Relaxed structures: Amm2 BaTiO3(100) on Pm-3m BaSnO3(100)

1 cell of BaTiO3(100) on 1 of BaSnO3(100), with [01-1] along [010]; the film is strained by +2.9% and +2.6% in the plane and −1.5% along its normal. The learned potential PET-MAD placed the film on the substrate, for up to three pairs of terminations. DFT then relaxed up to 6 Å on each side of the interface, with the rest of the substrate held and the rest of the film rigid, and the same atoms of each slab alone.

The interface (10 Ba, 30 O, 5 Sn and 5 Ti atoms), relaxed in r2SCAN+rVV10:
50
Lattice="4.1233 0 0 0 4.1233 0 0 0 51.2" pbc="T T F"
Sn 2.06 2.06 6.619
O 4.122 2.059 6.601
O 2.064 4.122 6.601
O 2.062 2.061 8.645
Ba 4.122 4.12 8.592
O 0.001 2.061 10.701
Sn 2.062 2.06 10.707
O 2.064 4.122 10.702
Ba 0 0 12.762
O 2.062 2.062 12.762
O 2.062 0 14.824
O 0 2.062 14.824
Sn 2.062 2.062 14.824
Ba 0 0 16.885
O 2.062 2.062 16.885
O 2.062 0 18.947
O 0 2.062 18.947
Sn 2.062 2.062 18.947
Ba 4.123 0 21.003
O 2.063 2.061 21.004
O 2.059 0 23.062
O 0.001 2.066 23.062
Sn 2.06 2.064 23.065
Ba 4.091 0.033 25.104
O 2.093 2.031 25.133
O 0.089 2.061 27.072
Ti 1.929 2.195 27.075
O 2.064 4.035 27.072
Ba 4.061 0.065 29.019
O 2.107 2.018 29.023
O 0.089 2.064 30.974
Ti 1.926 2.198 30.975
O 2.059 4.036 30.974
Ba 4.063 0.063 32.922
O 2.107 2.02 32.922
O 0.089 2.04 34.877
Ti 1.932 2.201 34.875
O 2.04 4.031 34.877
Ba 4.063 0.063 36.832
O 2.107 2.02 36.833
O 0.089 2.04 38.788
Ti 1.932 2.201 38.786
O 2.04 4.031 38.788
Ba 4.06 0.066 40.716
O 2.111 2.016 40.726
O 0.065 2.072 42.714
Ti 1.941 2.184 42.729
O 2.051 4.059 42.715
Ba 4.046 0.087 44.52
O 2.117 2.004 44.59

The strained slab of Amm2 BaTiO3(100) alone (5 Ba, 15 O and 5 Ti atoms), relaxed in r2SCAN+rVV10:
25
Lattice="4.1233 0 0 0 4.1233 0 0 0 30.72" pbc="T T F"
O 0.163 2.01 6.606
O 2.119 3.966 6.606
Ti 1.948 2.181 6.712
Ba 4.086 0.043 8.455
O 2.121 2.008 8.556
O 0.104 2.053 10.51
Ti 1.931 2.197 10.527
O 2.074 4.024 10.51
Ba 4.072 0.057 12.455
O 2.116 2.014 12.456
O 0.099 2.034 14.411
Ti 1.942 2.195 14.409
O 2.05 4.025 14.411
Ba 4.072 0.057 16.366
O 2.116 2.014 16.366
O 0.099 2.034 18.322
Ti 1.942 2.195 18.32
O 2.05 4.025 18.321
Ba 4.069 0.06 20.249
O 2.12 2.01 20.26
O 0.074 2.066 22.247
O 2.06 4.053 22.248
Ti 1.95 2.178 22.263
Ba 4.056 0.081 24.054
O 2.126 1.998 24.123

The interface (10 Ba, 30 O, 5 Sn and 5 Ti atoms), relaxed in r2SCAN+rVV10:
50
Lattice="4.1233 0 0 0 4.1233 0 0 0 51.2" pbc="T T F"
O 2.059 2.06 6.518
Ba 0.001 4.122 6.643
O 0 2.06 8.579
Sn 2.061 2.059 8.557
O 2.062 4.122 8.579
O 2.061 2.062 10.628
Ba 4.121 4.12 10.657
O 2.062 0 12.691
O 0 2.062 12.691
Sn 2.062 2.062 12.691
Ba 0 0 14.753
O 2.062 2.062 14.753
O 2.062 0 16.815
O 0 2.062 16.815
Sn 2.062 2.062 16.815
Ba 0 0 18.876
O 2.062 2.062 18.876
O 2.062 0 20.933
O 0.001 2.062 20.933
Sn 2.062 2.062 20.936
Ba 0 0 22.992
O 2.063 2.062 22.992
O 2.059 0.001 25.05
O 0.001 2.066 25.05
Sn 2.061 2.065 25.051
Ba 4.091 0.033 27.092
O 2.094 2.033 27.121
O 0.09 2.061 29.06
Ti 1.929 2.196 29.061
O 2.063 4.037 29.06
Ba 4.06 0.066 31.008
O 2.108 2.021 31.009
O 0.088 2.044 32.96
Ti 1.931 2.205 32.958
O 2.039 4.034 32.96
Ba 4.061 0.066 34.915
O 2.106 2.023 34.916
O 0.088 2.044 36.871
Ti 1.931 2.205 36.869
O 2.039 4.034 36.87
Ba 4.061 0.066 38.826
O 2.106 2.023 38.826
O 0.1 2.06 40.773
Ti 1.919 2.207 40.756
O 2.066 4.03 40.772
O 2.108 2.019 42.723
Ba 4.07 0.057 42.828
Ti 1.936 2.193 44.573
O 0.155 2.023 44.685
O 2.105 3.977 44.686

The strained slab of Amm2 BaTiO3(100) alone (5 Ba, 15 O and 5 Ti atoms), relaxed in r2SCAN+rVV10:
25
Lattice="4.1233 0 0 0 4.1233 0 0 0 30.72" pbc="T T F"
O 2.119 2.012 6.591
Ba 4.047 0.082 6.665
O 0.069 2.074 8.472
Ti 1.945 2.184 8.454
O 2.054 4.062 8.472
Ba 4.064 0.065 10.477
O 2.112 2.021 10.455
O 0.093 2.042 12.399
Ti 1.936 2.204 12.397
O 2.044 4.033 12.398
Ba 4.066 0.065 14.354
O 2.111 2.022 14.354
O 0.093 2.042 16.309
Ti 1.936 2.204 16.307
O 2.044 4.033 16.309
Ba 4.066 0.065 18.264
O 2.111 2.022 18.265
O 0.105 2.059 20.211
Ti 1.924 2.205 20.194
O 2.071 4.029 20.211
O 2.113 2.018 22.162
Ba 4.075 0.056 22.267
Ti 1.941 2.192 24.012
O 0.16 2.022 24.124
O 2.11 3.976 24.124

The interface (10 Ba, 30 O, 5 Sn and 5 Ti atoms), relaxed in r2SCAN+rVV10:
50
Lattice="4.1233 0 0 0 4.1233 0 0 0 51.84" pbc="T T F"
O 2.059 2.06 6.789
Ba 0.001 4.122 6.913
O 0 2.06 8.849
Sn 2.061 2.059 8.828
O 2.062 4.122 8.85
O 2.061 2.062 10.899
Ba 4.121 4.12 10.928
O 2.062 0 12.962
O 0 2.062 12.962
Sn 2.062 2.062 12.962
Ba 0 0 15.024
O 2.062 2.062 15.024
O 2.062 0 17.085
O 0 2.062 17.085
Sn 2.062 2.062 17.085
Ba 0 0 19.147
O 2.062 2.062 19.147
O 0 2.062 21.229
Sn 2.062 2.061 21.203
O 2.062 4.123 21.181
O 2.063 2.064 23.266
Ba 4.121 4.117 23.278
O 2.061 0.003 25.081
Sn 2.061 2.041 25.309
O 0.001 2.115 25.587
O 2.065 2.205 27.409
Ti 4.109 2.454 27.574
O 4.112 0.058 27.675
Ba 2.033 0.269 29.426
O 0.028 2.183 29.476
O 0.002 0.092 31.433
O 2.152 2.248 31.417
Ti 3.99 2.388 31.435
Ba 2.001 0.246 33.373
O 0.046 2.204 33.374
O 4.102 0.091 35.329
O 2.151 2.224 35.329
Ti 3.994 2.385 35.327
Ba 2.001 0.246 37.284
O 0.046 2.204 37.285
O 4.102 0.091 39.239
O 2.151 2.224 39.24
Ti 3.994 2.385 39.238
Ba 1.998 0.25 41.167
O 0.049 2.2 41.178
O 4.112 0.12 43.166
O 2.127 2.256 43.166
Ti 4.003 2.368 43.181
Ba 1.985 0.27 44.972
O 0.055 2.188 45.041
